Crystal record: ScGa3Se4Te2 (C2)

This crystal was built from Sc2Se2Te (Immm; itself a constructed crystal) by replacing 75% of the Sc by Ga in an ordered pattern.

We optimised the atoms and lattice with plane-wave PBEsol in our DFT code, keeping the symmetry. We then ran the hybrid HSE06 (our DFT code) on the result. For comparison we relaxed it with the machine-learned potential PET-OMAD-S.

Computing times, on virtual CPUs of a shared AMD EPYC server
Method | k-points | One run
PBEsol (our DFT code) | 5×5×5 | 80 s on 1 CPU
r2SCAN (VASP) | 5×5×5 | not given
HSE06 (our DFT code) | 5×5×5 | 1.7 min on 6 CPUs
HSE12s (our DFT code) | 5×5×5 | 88 s on 6 CPUs
PET-OMAD-S | n/a | under 1 s on 1 CPU
One run is the wall time to compute the 10-atom cell from scratch, at fixed geometry with those k-points, plus any analysis of its bands, orbitals and charges, which differs between methods.

A machine-learned potential finds that this structure, once disturbed, distorts and gains at least 109 meV per atom. HSE06 tends to make a metal's bands too wide and its moments too large, so a GGA is often nearer to measurement. The density of states is a broadened average over interpolated bands, and can be 20% or more from the value at the Fermi level itself.

The crystal is monoclinic (C2). Its primitive cell in POSCAR format:
ScGa3Se4Te2
1.0
-3.7069 5.4635 0
-3.6897 -5.4531 0
1.8449 2.7266 6.1259
Ga Sc Se Te
3 1 4 2
Direct
0.5 0.6758 0.3515
0 0.1812 0.3625
0.5 0.3235 0.6469
0 0.8233 0.6465
0.2527 0.5712 0.632
0.7473 0.0608 0.632
0.2607 0.9402 0.358
0.7393 0.4178 0.358
0.2356 0.2674 0.0063
0.7644 0.7389 0.0063

At 0 K, PBEsol finds it unstable, with imaginary vibration at the zone centre (down to 100i cm⁻¹).

Property | PBEsol | HSE06 | PET-OMAD-S
Formation energy (eV/atom) | −0.530 | n/a | −0.545
Volume per atom (Å³) | 24.73 | n/a | 24.69
Density of states within 0.4 eV of E_F (states/eV per atom) | 0.37 | 0.19 | n/a

It has no band gap in PBEsol, and the states at the Fermi level are mainly Te p and Se p. It has none in HSE06 or HSE12s either. BEEF-vdW in the program VASP disagrees on the volume per atom, giving 27.00 Å³. Local-orbital rev-vdW-DF2 in the program CP2K disagrees on the density of states within 0.4 eV of E_F, giving 0.52 states/eV per atom.